Relaxed structures from a DFT study of adsorbed atomic N on the (0001) surface of Ru (P63/mmc); unreconstructed, on the vicinal (01-19) surface with terraces 10.5 Å wide on average, between A and B steps in turn, one N per 8.1 Å of step

They can include metastable forms, forms that only their symmetry keeps from distorting, and reference structures, such as a clean host or a free molecule. Many lattices were held, and may come from another functional.

A slab (1 N and 138 Ru atoms), relaxed in PBEsol with the first 69 atoms held:
139
Lattice="8.0601 0 0 4.0301 21.3647 0 0 0 24.2" pbc="T T F"
Ru 2.687 12.112 5.488
Ru 5.373 12.112 5.488
Ru 8.06 12.112 5.488
Ru 1.343 1.81 5.565
Ru 4.03 1.81 5.565
Ru 6.717 1.81 5.565
Ru 4.03 14.392 5.949
Ru 6.717 14.392 5.949
Ru 9.403 14.392 5.949
Ru 2.687 4.09 6.026
Ru 5.373 4.09 6.026
Ru 8.06 4.09 6.026
Ru 5.373 16.673 6.41
Ru 8.06 16.673 6.41
Ru 10.747 16.673 6.41
Ru 1.343 6.371 6.487
Ru 4.03 6.371 6.487
Ru 6.717 6.371 6.487
Ru 2.687 8.651 6.949
Ru 5.373 8.651 6.949
Ru 8.06 8.651 6.949
Ru 4.03 18.954 6.872
Ru 6.717 18.954 6.872
Ru 9.403 18.954 6.872
Ru 5.373 21.234 7.333
Ru 8.06 21.234 7.333
Ru 10.747 21.234 7.333
Ru 4.03 10.932 7.41
Ru 6.717 10.932 7.41
Ru 9.403 10.932 7.41
Ru 2.687 2.15 7.794
Ru 5.373 2.15 7.794
Ru 8.06 2.15 7.794
Ru 2.687 13.213 7.871
Ru 5.373 13.213 7.871
Ru 8.06 13.213 7.871
Ru 1.343 4.431 8.255
Ru 4.03 4.431 8.255
Ru 6.717 4.431 8.255
Ru 4.03 15.493 8.332
Ru 6.717 15.493 8.332
Ru 9.403 15.493 8.332
Ru 2.687 6.711 8.717
Ru 5.373 6.711 8.717
Ru 8.06 6.711 8.717
Ru 5.373 17.774 8.793
Ru 8.06 17.774 8.793
Ru 10.747 17.774 8.793
Ru 4.03 8.992 9.178
Ru 6.717 8.992 9.178
Ru 9.403 8.992 9.178
Ru 4.03 20.054 9.255
Ru 6.717 20.054 9.255
Ru 9.403 20.054 9.255
Ru 2.687 11.272 9.639
Ru 5.373 11.272 9.639
Ru 8.06 11.272 9.639
Ru 1.343 0.97 9.716
Ru 4.03 0.97 9.716
Ru 6.717 0.97 9.716
Ru 4.03 13.553 10.1
Ru 6.717 13.553 10.1
Ru 9.403 13.553 10.1
Ru 2.687 3.251 10.177
Ru 5.373 3.251 10.177
Ru 8.06 3.251 10.177
Ru 5.373 15.834 10.562
Ru 8.06 15.834 10.562
Ru 10.747 15.834 10.562
Ru 1.343 5.53 10.637
Ru 4.029 5.528 10.636
Ru 6.717 5.528 10.636
Ru 4.028 18.117 11.012
Ru 6.719 18.117 11.012
Ru 9.403 18.127 11.003
Ru 2.686 7.818 11.092
Ru 5.373 7.821 11.089
Ru 8.061 7.818 11.092
Ru 5.373 20.413 11.493
Ru 8.057 20.418 11.491
Ru 10.749 20.418 11.491
Ru 4.028 10.107 11.556
Ru 6.719 10.107 11.556
Ru 9.403 10.112 11.555
Ru 2.685 1.314 11.965
Ru 5.373 1.311 11.963
Ru 8.062 1.314 11.965
Ru 5.373 12.369 12.04
Ru 2.681 12.374 12.053
Ru 8.066 12.374 12.053
Ru 1.343 3.587 12.425
Ru 4.028 3.586 12.425
Ru 6.719 3.586 12.425
Ru 4.022 14.654 12.533
Ru 6.725 14.654 12.533
Ru 9.403 14.662 12.467
Ru 2.686 5.86 12.877
Ru 5.373 5.859 12.875
Ru 8.06 5.86 12.877
Ru 5.373 16.926 12.939
Ru 8.063 16.925 12.953
Ru 10.744 16.925 12.953
Ru 4.033 8.123 13.316
Ru 6.714 8.123 13.316
Ru 9.403 8.134 13.323
Ru 4.036 19.219 13.395
Ru 6.711 19.219 13.395
Ru 9.403 19.234 13.392
Ru 5.373 10.449 13.817
Ru 2.692 10.46 13.822
Ru 8.055 10.46 13.822
Ru 1.343 0.166 13.883
Ru 4.03 0.167 13.878
Ru 6.717 0.167 13.878
Ru 4.087 12.697 14.188
Ru 6.659 12.697 14.188
Ru 2.685 2.43 14.272
Ru 5.373 2.428 14.269
Ru 8.062 2.43 14.272
Ru 9.403 12.623 14.253
Ru 1.343 4.692 14.728
Ru 4.029 4.687 14.727
Ru 6.718 4.687 14.727
Ru 5.373 14.99 14.663
Ru 7.996 15.046 14.72
Ru 10.811 15.046 14.72
Ru 4.029 17.308 15.1
Ru 6.718 17.308 15.1
Ru 9.403 17.405 15.101
Ru 2.686 7.01 15.165
Ru 5.373 7.003 15.163
Ru 8.061 7.01 15.165
N 9.403 14.043 15.531
Ru 5.373 19.48 15.506
Ru 8.04 19.497 15.499
Ru 10.767 19.497 15.499
Ru 4.031 9.159 15.581
Ru 6.716 9.159 15.581
Ru 9.403 9.17 15.584

A slab (1 N and 138 Ru atoms), relaxed in PBEsol with the first 69 atoms held:
139
Lattice="8.0601 0 0 4.0301 21.3647 0 0 0 24.2" pbc="T T F"
Ru 2.687 12.112 5.488
Ru 5.373 12.112 5.488
Ru 8.06 12.112 5.488
Ru 1.343 1.81 5.565
Ru 4.03 1.81 5.565
Ru 6.717 1.81 5.565
Ru 4.03 14.392 5.949
Ru 6.717 14.392 5.949
Ru 9.403 14.392 5.949
Ru 2.687 4.09 6.026
Ru 5.373 4.09 6.026
Ru 8.06 4.09 6.026
Ru 5.373 16.673 6.41
Ru 8.06 16.673 6.41
Ru 10.747 16.673 6.41
Ru 1.343 6.371 6.487
Ru 4.03 6.371 6.487
Ru 6.717 6.371 6.487
Ru 2.687 8.651 6.949
Ru 5.373 8.651 6.949
Ru 8.06 8.651 6.949
Ru 4.03 18.954 6.872
Ru 6.717 18.954 6.872
Ru 9.403 18.954 6.872
Ru 5.373 21.234 7.333
Ru 8.06 21.234 7.333
Ru 10.747 21.234 7.333
Ru 4.03 10.932 7.41
Ru 6.717 10.932 7.41
Ru 9.403 10.932 7.41
Ru 2.687 2.15 7.794
Ru 5.373 2.15 7.794
Ru 8.06 2.15 7.794
Ru 2.687 13.213 7.871
Ru 5.373 13.213 7.871
Ru 8.06 13.213 7.871
Ru 1.343 4.431 8.255
Ru 4.03 4.431 8.255
Ru 6.717 4.431 8.255
Ru 4.03 15.493 8.332
Ru 6.717 15.493 8.332
Ru 9.403 15.493 8.332
Ru 2.687 6.711 8.717
Ru 5.373 6.711 8.717
Ru 8.06 6.711 8.717
Ru 5.373 17.774 8.793
Ru 8.06 17.774 8.793
Ru 10.747 17.774 8.793
Ru 4.03 8.992 9.178
Ru 6.717 8.992 9.178
Ru 9.403 8.992 9.178
Ru 4.03 20.054 9.255
Ru 6.717 20.054 9.255
Ru 9.403 20.054 9.255
Ru 2.687 11.272 9.639
Ru 5.373 11.272 9.639
Ru 8.06 11.272 9.639
Ru 1.343 0.97 9.716
Ru 4.03 0.97 9.716
Ru 6.717 0.97 9.716
Ru 4.03 13.553 10.1
Ru 6.717 13.553 10.1
Ru 9.403 13.553 10.1
Ru 2.687 3.251 10.177
Ru 5.373 3.251 10.177
Ru 8.06 3.251 10.177
Ru 5.373 15.834 10.562
Ru 8.06 15.834 10.562
Ru 10.747 15.834 10.562
Ru 1.343 5.53 10.636
Ru 4.028 5.54 10.626
Ru 6.719 5.54 10.626
Ru 4.029 18.124 11.015
Ru 6.718 18.124 11.015
Ru 9.403 18.118 11.01
Ru 2.687 7.821 11.092
Ru 5.373 7.823 11.09
Ru 8.06 7.821 11.092
Ru 5.373 20.408 11.485
Ru 8.053 20.413 11.494
Ru 10.754 20.413 11.494
Ru 4.029 10.115 11.558
Ru 6.718 10.115 11.558
Ru 9.403 10.116 11.557
Ru 2.686 1.321 11.964
Ru 5.373 1.317 11.951
Ru 8.061 1.321 11.964
Ru 2.687 12.378 12.035
Ru 5.373 12.378 12.034
Ru 8.06 12.378 12.035
Ru 1.343 3.592 12.422
Ru 4.036 3.604 12.393
Ru 6.711 3.604 12.393
Ru 4.03 14.65 12.511
Ru 6.717 14.65 12.511
Ru 9.403 14.651 12.511
Ru 2.689 5.866 12.875
Ru 5.373 5.876 12.876
Ru 8.057 5.866 12.875
Ru 5.373 16.921 12.94
Ru 8.063 16.915 12.938
Ru 10.744 16.915 12.938
Ru 4.033 8.147 13.32
Ru 6.714 8.147 13.32
Ru 9.403 8.144 13.32
Ru 4.042 19.221 13.408
Ru 6.704 19.221 13.408
Ru 9.403 19.204 13.391
Ru 2.685 10.467 13.825
Ru 5.373 10.465 13.825
Ru 8.062 10.467 13.825
Ru 4.077 0.135 13.866
Ru 6.67 0.135 13.866
Ru 1.343 0.105 13.998
Ru 5.373 2.414 14.248
Ru 4.029 12.732 14.202
Ru 6.718 12.732 14.202
Ru 9.403 12.734 14.204
Ru 2.761 2.438 14.368
Ru 7.986 2.438 14.368
Ru 5.373 14.993 14.645
Ru 4.025 4.691 14.707
Ru 6.722 4.691 14.707
Ru 1.343 4.763 14.744
Ru 8.06 14.987 14.651
Ru 10.747 14.987 14.651
Ru 4.024 17.28 15.089
Ru 6.723 17.28 15.089
Ru 9.403 17.301 15.09
Ru 2.685 7.007 15.159
Ru 5.373 7.035 15.169
Ru 8.062 7.007 15.159
N 1.343 1.549 15.286
Ru 5.373 19.387 15.537
Ru 8.064 19.449 15.503
Ru 10.743 19.449 15.503
Ru 4.029 9.175 15.585
Ru 6.718 9.175 15.585
Ru 9.403 9.177 15.583

A slab (1 N and 138 Ru atoms), relaxed in PBEsol with the first 69 atoms held:
139
Lattice="8.0601 0 0 4.0301 21.3647 0 0 0 24.2" pbc="T T F"
Ru 2.687 12.112 5.488
Ru 5.373 12.112 5.488
Ru 8.06 12.112 5.488
Ru 1.343 1.81 5.565
Ru 4.03 1.81 5.565
Ru 6.717 1.81 5.565
Ru 4.03 14.392 5.949
Ru 6.717 14.392 5.949
Ru 9.403 14.392 5.949
Ru 2.687 4.09 6.026
Ru 5.373 4.09 6.026
Ru 8.06 4.09 6.026
Ru 5.373 16.673 6.41
Ru 8.06 16.673 6.41
Ru 10.747 16.673 6.41
Ru 1.343 6.371 6.487
Ru 4.03 6.371 6.487
Ru 6.717 6.371 6.487
Ru 2.687 8.651 6.949
Ru 5.373 8.651 6.949
Ru 8.06 8.651 6.949
Ru 4.03 18.954 6.872
Ru 6.717 18.954 6.872
Ru 9.403 18.954 6.872
Ru 5.373 21.234 7.333
Ru 8.06 21.234 7.333
Ru 10.747 21.234 7.333
Ru 4.03 10.932 7.41
Ru 6.717 10.932 7.41
Ru 9.403 10.932 7.41
Ru 2.687 2.15 7.794
Ru 5.373 2.15 7.794
Ru 8.06 2.15 7.794
Ru 2.687 13.213 7.871
Ru 5.373 13.213 7.871
Ru 8.06 13.213 7.871
Ru 1.343 4.431 8.255
Ru 4.03 4.431 8.255
Ru 6.717 4.431 8.255
Ru 4.03 15.493 8.332
Ru 6.717 15.493 8.332
Ru 9.403 15.493 8.332
Ru 2.687 6.711 8.717
Ru 5.373 6.711 8.717
Ru 8.06 6.711 8.717
Ru 5.373 17.774 8.793
Ru 8.06 17.774 8.793
Ru 10.747 17.774 8.793
Ru 4.03 8.992 9.178
Ru 6.717 8.992 9.178
Ru 9.403 8.992 9.178
Ru 4.03 20.054 9.255
Ru 6.717 20.054 9.255
Ru 9.403 20.054 9.255
Ru 2.687 11.272 9.639
Ru 5.373 11.272 9.639
Ru 8.06 11.272 9.639
Ru 1.343 0.97 9.716
Ru 4.03 0.97 9.716
Ru 6.717 0.97 9.716
Ru 4.03 13.553 10.1
Ru 6.717 13.553 10.1
Ru 9.403 13.553 10.1
Ru 2.687 3.251 10.177
Ru 5.373 3.251 10.177
Ru 8.06 3.251 10.177
Ru 5.373 15.834 10.562
Ru 8.06 15.834 10.562
Ru 10.747 15.834 10.562
Ru 1.344 5.531 10.635
Ru 4.029 5.531 10.635
Ru 6.717 5.533 10.634
Ru 4.03 18.122 11.009
Ru 6.717 18.122 11.009
Ru 9.404 18.122 11.009
Ru 2.687 7.819 11.092
Ru 5.371 7.817 11.095
Ru 8.063 7.817 11.095
Ru 5.375 20.417 11.494
Ru 8.059 20.417 11.494
Ru 10.747 20.413 11.493
Ru 4.029 10.108 11.576
Ru 6.717 10.112 11.554
Ru 9.405 10.108 11.576
Ru 2.687 1.312 11.963
Ru 5.373 1.312 11.964
Ru 8.06 1.312 11.964
Ru 2.687 12.398 11.998
Ru 5.369 12.377 12.059
Ru 8.065 12.377 12.059
Ru 1.344 3.585 12.424
Ru 4.029 3.585 12.424
Ru 6.717 3.585 12.425
Ru 4.029 14.649 12.523
Ru 9.404 14.649 12.523
Ru 6.717 14.657 12.506
Ru 2.687 5.86 12.877
Ru 5.377 5.851 12.872
Ru 8.057 5.851 12.872
Ru 5.378 16.935 12.945
Ru 8.055 16.935 12.945
Ru 10.747 16.941 12.945
Ru 4.029 8.141 13.328
Ru 6.717 8.139 13.323
Ru 9.404 8.141 13.328
Ru 4.029 19.218 13.393
Ru 6.717 19.217 13.393
Ru 9.405 19.218 13.393
Ru 2.687 10.408 13.816
Ru 5.406 10.426 13.814
Ru 8.027 10.426 13.814
Ru 1.344 0.171 13.881
Ru 4.03 0.171 13.881
Ru 6.717 0.16 13.882
Ru 6.717 12.75 14.222
Ru 2.687 2.424 14.269
Ru 5.374 2.424 14.272
Ru 8.06 2.424 14.272
Ru 4.103 12.775 14.278
Ru 9.33 12.775 14.278
Ru 1.34 4.689 14.726
Ru 4.033 4.689 14.726
Ru 6.717 4.678 14.725
Ru 5.371 15 14.653
Ru 8.062 15 14.653
Ru 10.747 15.086 14.657
Ru 4.03 17.318 15.1
Ru 6.717 17.344 15.105
Ru 9.404 17.318 15.1
Ru 2.687 6.992 15.162
Ru 5.368 6.997 15.16
Ru 8.066 6.997 15.16
N 2.687 11.834 15.154
Ru 5.373 19.486 15.495
Ru 8.06 19.486 15.495
Ru 10.747 19.474 15.5
Ru 4.054 9.115 15.619
Ru 6.717 9.134 15.598
Ru 9.38 9.115 15.619

A slab (1 N and 138 Ru atoms), relaxed in PBEsol with the first 69 atoms held:
139
Lattice="8.0601 0 0 4.0301 21.3647 0 0 0 24.2" pbc="T T F"
Ru 2.687 12.112 5.488
Ru 5.373 12.112 5.488
Ru 8.06 12.112 5.488
Ru 1.343 1.81 5.565
Ru 4.03 1.81 5.565
Ru 6.717 1.81 5.565
Ru 4.03 14.392 5.949
Ru 6.717 14.392 5.949
Ru 9.403 14.392 5.949
Ru 2.687 4.09 6.026
Ru 5.373 4.09 6.026
Ru 8.06 4.09 6.026
Ru 5.373 16.673 6.41
Ru 8.06 16.673 6.41
Ru 10.747 16.673 6.41
Ru 1.343 6.371 6.487
Ru 4.03 6.371 6.487
Ru 6.717 6.371 6.487
Ru 2.687 8.651 6.949
Ru 5.373 8.651 6.949
Ru 8.06 8.651 6.949
Ru 4.03 18.954 6.872
Ru 6.717 18.954 6.872
Ru 9.403 18.954 6.872
Ru 5.373 21.234 7.333
Ru 8.06 21.234 7.333
Ru 10.747 21.234 7.333
Ru 4.03 10.932 7.41
Ru 6.717 10.932 7.41
Ru 9.403 10.932 7.41
Ru 2.687 2.15 7.794
Ru 5.373 2.15 7.794
Ru 8.06 2.15 7.794
Ru 2.687 13.213 7.871
Ru 5.373 13.213 7.871
Ru 8.06 13.213 7.871
Ru 1.343 4.431 8.255
Ru 4.03 4.431 8.255
Ru 6.717 4.431 8.255
Ru 4.03 15.493 8.332
Ru 6.717 15.493 8.332
Ru 9.403 15.493 8.332
Ru 2.687 6.711 8.717
Ru 5.373 6.711 8.717
Ru 8.06 6.711 8.717
Ru 5.373 17.774 8.793
Ru 8.06 17.774 8.793
Ru 10.747 17.774 8.793
Ru 4.03 8.992 9.178
Ru 6.717 8.992 9.178
Ru 9.403 8.992 9.178
Ru 4.03 20.054 9.255
Ru 6.717 20.054 9.255
Ru 9.403 20.054 9.255
Ru 2.687 11.272 9.639
Ru 5.373 11.272 9.639
Ru 8.06 11.272 9.639
Ru 1.343 0.97 9.716
Ru 4.03 0.97 9.716
Ru 6.717 0.97 9.716
Ru 4.03 13.553 10.1
Ru 6.717 13.553 10.1
Ru 9.403 13.553 10.1
Ru 2.687 3.251 10.177
Ru 5.373 3.251 10.177
Ru 8.06 3.251 10.177
Ru 5.373 15.834 10.562
Ru 8.06 15.834 10.562
Ru 10.747 15.834 10.562
Ru 1.343 5.528 10.638
Ru 4.03 5.528 10.638
Ru 6.717 5.534 10.636
Ru 4.028 18.121 11.014
Ru 6.717 18.122 11.012
Ru 9.405 18.121 11.014
Ru 2.687 7.82 11.095
Ru 5.372 7.822 11.093
Ru 8.061 7.822 11.093
Ru 5.376 20.411 11.517
Ru 8.057 20.411 11.517
Ru 10.747 20.422 11.487
Ru 4.03 10.113 11.557
Ru 6.717 10.114 11.556
Ru 9.404 10.113 11.557
Ru 2.687 1.329 11.927
Ru 5.373 1.311 11.975
Ru 8.06 1.311 11.975
Ru 2.687 12.378 12.034
Ru 5.371 12.377 12.033
Ru 8.062 12.377 12.033
Ru 1.347 3.589 12.437
Ru 4.027 3.589 12.437
Ru 6.717 3.599 12.429
Ru 4.028 14.646 12.509
Ru 6.717 14.647 12.51
Ru 9.406 14.646 12.509
Ru 2.687 5.865 12.872
Ru 5.372 5.875 12.876
Ru 8.061 5.875 12.876
Ru 5.371 16.919 12.942
Ru 8.062 16.919 12.942
Ru 10.747 16.904 12.942
Ru 4.03 8.144 13.323
Ru 6.717 8.146 13.321
Ru 9.403 8.144 13.323
Ru 4.037 19.21 13.409
Ru 6.717 19.182 13.418
Ru 9.396 19.21 13.409
Ru 2.687 10.464 13.82
Ru 5.371 10.466 13.82
Ru 8.062 10.466 13.82
Ru 1.288 0.117 13.898
Ru 4.085 0.117 13.898
Ru 6.717 0.166 13.889
Ru 4.031 12.73 14.204
Ru 6.717 12.728 14.198
Ru 9.402 12.73 14.204
Ru 5.432 2.47 14.27
Ru 8.001 2.47 14.27
Ru 2.687 2.507 14.357
Ru 5.373 14.98 14.644
Ru 8.061 14.98 14.644
Ru 10.747 14.97 14.644
Ru 1.341 4.699 14.734
Ru 4.032 4.699 14.734
Ru 6.717 4.711 14.728
N 2.687 0.731 15.08
Ru 4.028 17.298 15.096
Ru 6.717 17.25 15.097
Ru 9.405 17.298 15.096
Ru 2.687 7.017 15.165
Ru 5.375 7.034 15.168
Ru 8.059 7.034 15.168
Ru 5.368 19.383 15.543
Ru 8.065 19.383 15.543
Ru 10.747 19.456 15.506
Ru 4.028 9.175 15.586
Ru 6.717 9.181 15.584
Ru 9.405 9.175 15.586

A slab (1 N and 138 Ru atoms), relaxed in PBEsol with the first 69 atoms held:
139
Lattice="8.0601 0 0 4.0301 21.3647 0 0 0 24.2" pbc="T T F"
Ru 2.687 12.112 5.488
Ru 5.373 12.112 5.488
Ru 8.06 12.112 5.488
Ru 1.343 1.81 5.565
Ru 4.03 1.81 5.565
Ru 6.717 1.81 5.565
Ru 4.03 14.392 5.949
Ru 6.717 14.392 5.949
Ru 9.403 14.392 5.949
Ru 2.687 4.09 6.026
Ru 5.373 4.09 6.026
Ru 8.06 4.09 6.026
Ru 5.373 16.673 6.41
Ru 8.06 16.673 6.41
Ru 10.747 16.673 6.41
Ru 1.343 6.371 6.487
Ru 4.03 6.371 6.487
Ru 6.717 6.371 6.487
Ru 2.687 8.651 6.949
Ru 5.373 8.651 6.949
Ru 8.06 8.651 6.949
Ru 4.03 18.954 6.872
Ru 6.717 18.954 6.872
Ru 9.403 18.954 6.872
Ru 5.373 21.234 7.333
Ru 8.06 21.234 7.333
Ru 10.747 21.234 7.333
Ru 4.03 10.932 7.41
Ru 6.717 10.932 7.41
Ru 9.403 10.932 7.41
Ru 2.687 2.15 7.794
Ru 5.373 2.15 7.794
Ru 8.06 2.15 7.794
Ru 2.687 13.213 7.871
Ru 5.373 13.213 7.871
Ru 8.06 13.213 7.871
Ru 1.343 4.431 8.255
Ru 4.03 4.431 8.255
Ru 6.717 4.431 8.255
Ru 4.03 15.493 8.332
Ru 6.717 15.493 8.332
Ru 9.403 15.493 8.332
Ru 2.687 6.711 8.717
Ru 5.373 6.711 8.717
Ru 8.06 6.711 8.717
Ru 5.373 17.774 8.793
Ru 8.06 17.774 8.793
Ru 10.747 17.774 8.793
Ru 4.03 8.992 9.178
Ru 6.717 8.992 9.178
Ru 9.403 8.992 9.178
Ru 4.03 20.054 9.255
Ru 6.717 20.054 9.255
Ru 9.403 20.054 9.255
Ru 2.687 11.272 9.639
Ru 5.373 11.272 9.639
Ru 8.06 11.272 9.639
Ru 1.343 0.97 9.716
Ru 4.03 0.97 9.716
Ru 6.717 0.97 9.716
Ru 4.03 13.553 10.1
Ru 6.717 13.553 10.1
Ru 9.403 13.553 10.1
Ru 2.687 3.251 10.177
Ru 5.373 3.251 10.177
Ru 8.06 3.251 10.177
Ru 5.373 15.834 10.562
Ru 8.06 15.834 10.562
Ru 10.747 15.834 10.562
Ru 1.345 5.531 10.644
Ru 4.03 5.531 10.621
Ru 6.715 5.531 10.644
Ru 4.03 18.117 11.008
Ru 6.717 18.119 11.009
Ru 9.404 18.119 11.009
Ru 2.688 7.819 11.099
Ru 5.372 7.819 11.099
Ru 8.06 7.821 11.104
Ru 6.719 10.116 11.537
Ru 9.401 10.116 11.537
Ru 5.373 20.409 11.492
Ru 8.06 20.414 11.495
Ru 10.747 20.409 11.492
Ru 4.03 10.112 11.562
Ru 2.687 1.308 11.964
Ru 5.373 1.308 11.964
Ru 8.06 1.309 11.96
Ru 2.691 12.379 12.035
Ru 5.37 12.379 12.035
Ru 8.06 12.379 12.032
Ru 1.34 3.581 12.427
Ru 4.03 3.579 12.426
Ru 6.721 3.581 12.427
Ru 4.03 14.651 12.517
Ru 6.716 14.654 12.511
Ru 9.404 14.654 12.511
Ru 2.687 5.868 12.889
Ru 5.373 5.868 12.889
Ru 8.06 5.873 12.875
Ru 5.374 16.924 12.943
Ru 8.06 16.923 12.942
Ru 10.747 16.924 12.943
Ru 4.03 8.144 13.304
Ru 6.709 8.133 13.334
Ru 9.411 8.133 13.334
Ru 4.03 19.207 13.393
Ru 6.718 19.208 13.395
Ru 9.402 19.208 13.395
Ru 2.682 10.478 13.826
Ru 5.378 10.478 13.826
Ru 8.06 10.488 13.83
Ru 1.341 0.156 13.881
Ru 4.03 0.156 13.879
Ru 6.72 0.156 13.881
Ru 4.03 12.727 14.206
Ru 6.719 12.739 14.197
Ru 9.401 12.739 14.197
Ru 2.68 2.415 14.271
Ru 5.38 2.415 14.271
Ru 8.06 2.389 14.265
Ru 8.06 14.993 14.649
Ru 4.03 4.629 14.708
Ru 1.347 4.695 14.733
Ru 6.713 4.695 14.733
Ru 5.374 14.999 14.652
Ru 10.746 14.999 14.652
Ru 4.03 17.304 15.097
Ru 6.717 17.306 15.098
Ru 9.404 17.306 15.098
Ru 2.612 6.914 15.219
Ru 5.448 6.914 15.219
Ru 8.06 7.014 15.19
Ru 5.374 19.462 15.496
Ru 8.06 19.46 15.498
Ru 10.746 19.462 15.496
Ru 6.785 9.228 15.572
Ru 9.336 9.228 15.572
Ru 4.03 9.286 15.604
N 4.03 7.549 16.346

A slab (1 N and 138 Ru atoms), relaxed in PBEsol with the first 69 atoms held:
139
Lattice="8.0601 0 0 4.0301 21.3647 0 0 0 24.2" pbc="T T F"
Ru 2.687 12.112 5.488
Ru 5.373 12.112 5.488
Ru 8.06 12.112 5.488
Ru 1.343 1.81 5.565
Ru 4.03 1.81 5.565
Ru 6.717 1.81 5.565
Ru 4.03 14.392 5.949
Ru 6.717 14.392 5.949
Ru 9.403 14.392 5.949
Ru 2.687 4.09 6.026
Ru 5.373 4.09 6.026
Ru 8.06 4.09 6.026
Ru 5.373 16.673 6.41
Ru 8.06 16.673 6.41
Ru 10.747 16.673 6.41
Ru 1.343 6.371 6.487
Ru 4.03 6.371 6.487
Ru 6.717 6.371 6.487
Ru 2.687 8.651 6.949
Ru 5.373 8.651 6.949
Ru 8.06 8.651 6.949
Ru 4.03 18.954 6.872
Ru 6.717 18.954 6.872
Ru 9.403 18.954 6.872
Ru 5.373 21.234 7.333
Ru 8.06 21.234 7.333
Ru 10.747 21.234 7.333
Ru 4.03 10.932 7.41
Ru 6.717 10.932 7.41
Ru 9.403 10.932 7.41
Ru 2.687 2.15 7.794
Ru 5.373 2.15 7.794
Ru 8.06 2.15 7.794
Ru 2.687 13.213 7.871
Ru 5.373 13.213 7.871
Ru 8.06 13.213 7.871
Ru 1.343 4.431 8.255
Ru 4.03 4.431 8.255
Ru 6.717 4.431 8.255
Ru 4.03 15.493 8.332
Ru 6.717 15.493 8.332
Ru 9.403 15.493 8.332
Ru 2.687 6.711 8.717
Ru 5.373 6.711 8.717
Ru 8.06 6.711 8.717
Ru 5.373 17.774 8.793
Ru 8.06 17.774 8.793
Ru 10.747 17.774 8.793
Ru 4.03 8.992 9.178
Ru 6.717 8.992 9.178
Ru 9.403 8.992 9.178
Ru 4.03 20.054 9.255
Ru 6.717 20.054 9.255
Ru 9.403 20.054 9.255
Ru 2.687 11.272 9.639
Ru 5.373 11.272 9.639
Ru 8.06 11.272 9.639
Ru 1.343 0.97 9.716
Ru 4.03 0.97 9.716
Ru 6.717 0.97 9.716
Ru 4.03 13.553 10.1
Ru 6.717 13.553 10.1
Ru 9.403 13.553 10.1
Ru 2.687 3.251 10.177
Ru 5.373 3.251 10.177
Ru 8.06 3.251 10.177
Ru 5.373 15.834 10.562
Ru 8.06 15.834 10.562
Ru 10.747 15.834 10.562
Ru 1.343 5.531 10.636
Ru 4.03 5.531 10.636
Ru 6.717 5.532 10.637
Ru 4.025 18.116 11.025
Ru 6.717 18.122 11
Ru 9.408 18.116 11.025
Ru 2.687 7.819 11.092
Ru 5.373 7.821 11.092
Ru 8.06 7.821 11.092
Ru 5.375 20.418 11.486
Ru 8.059 20.418 11.486
Ru 10.747 20.411 11.512
Ru 4.029 10.114 11.56
Ru 6.717 10.114 11.558
Ru 9.404 10.114 11.56
Ru 2.687 1.309 11.968
Ru 5.372 1.312 11.962
Ru 8.061 1.312 11.962
Ru 2.687 12.377 12.034
Ru 5.374 12.377 12.036
Ru 8.059 12.377 12.036
Ru 1.343 3.588 12.423
Ru 4.03 3.588 12.423
Ru 6.717 3.584 12.428
Ru 6.717 14.648 12.515
Ru 4.031 14.655 12.52
Ru 9.402 14.655 12.52
Ru 2.687 5.864 12.874
Ru 5.374 5.865 12.875
Ru 8.06 5.865 12.875
Ru 5.382 16.924 12.921
Ru 8.052 16.924 12.921
Ru 10.747 16.924 12.949
Ru 4.03 8.138 13.32
Ru 6.717 8.141 13.32
Ru 9.403 8.138 13.32
Ru 4.029 19.212 13.4
Ru 6.717 19.206 13.371
Ru 9.404 19.212 13.4
Ru 2.687 10.463 13.823
Ru 5.375 10.462 13.825
Ru 8.058 10.462 13.825
Ru 1.34 0.167 13.882
Ru 4.033 0.167 13.882
Ru 6.717 0.196 13.873
Ru 4.029 12.738 14.202
Ru 6.717 12.73 14.202
Ru 9.404 12.738 14.202
Ru 2.687 2.432 14.266
Ru 5.37 2.429 14.273
Ru 8.063 2.429 14.273
Ru 10.747 14.949 14.647
Ru 5.372 14.995 14.644
Ru 8.061 14.995 14.644
Ru 1.342 4.694 14.725
Ru 4.031 4.694 14.725
Ru 6.717 4.694 14.726
Ru 6.717 17.328 15.085
Ru 2.687 7.009 15.161
Ru 5.373 7.009 15.161
Ru 8.061 7.009 15.161
Ru 4.041 17.295 15.203
Ru 9.393 17.295 15.203
Ru 10.747 19.419 15.546
Ru 5.423 19.498 15.482
Ru 8.01 19.498 15.482
Ru 4.03 9.167 15.583
Ru 6.717 9.166 15.584
Ru 9.403 9.167 15.583
N 10.747 17.748 16.54
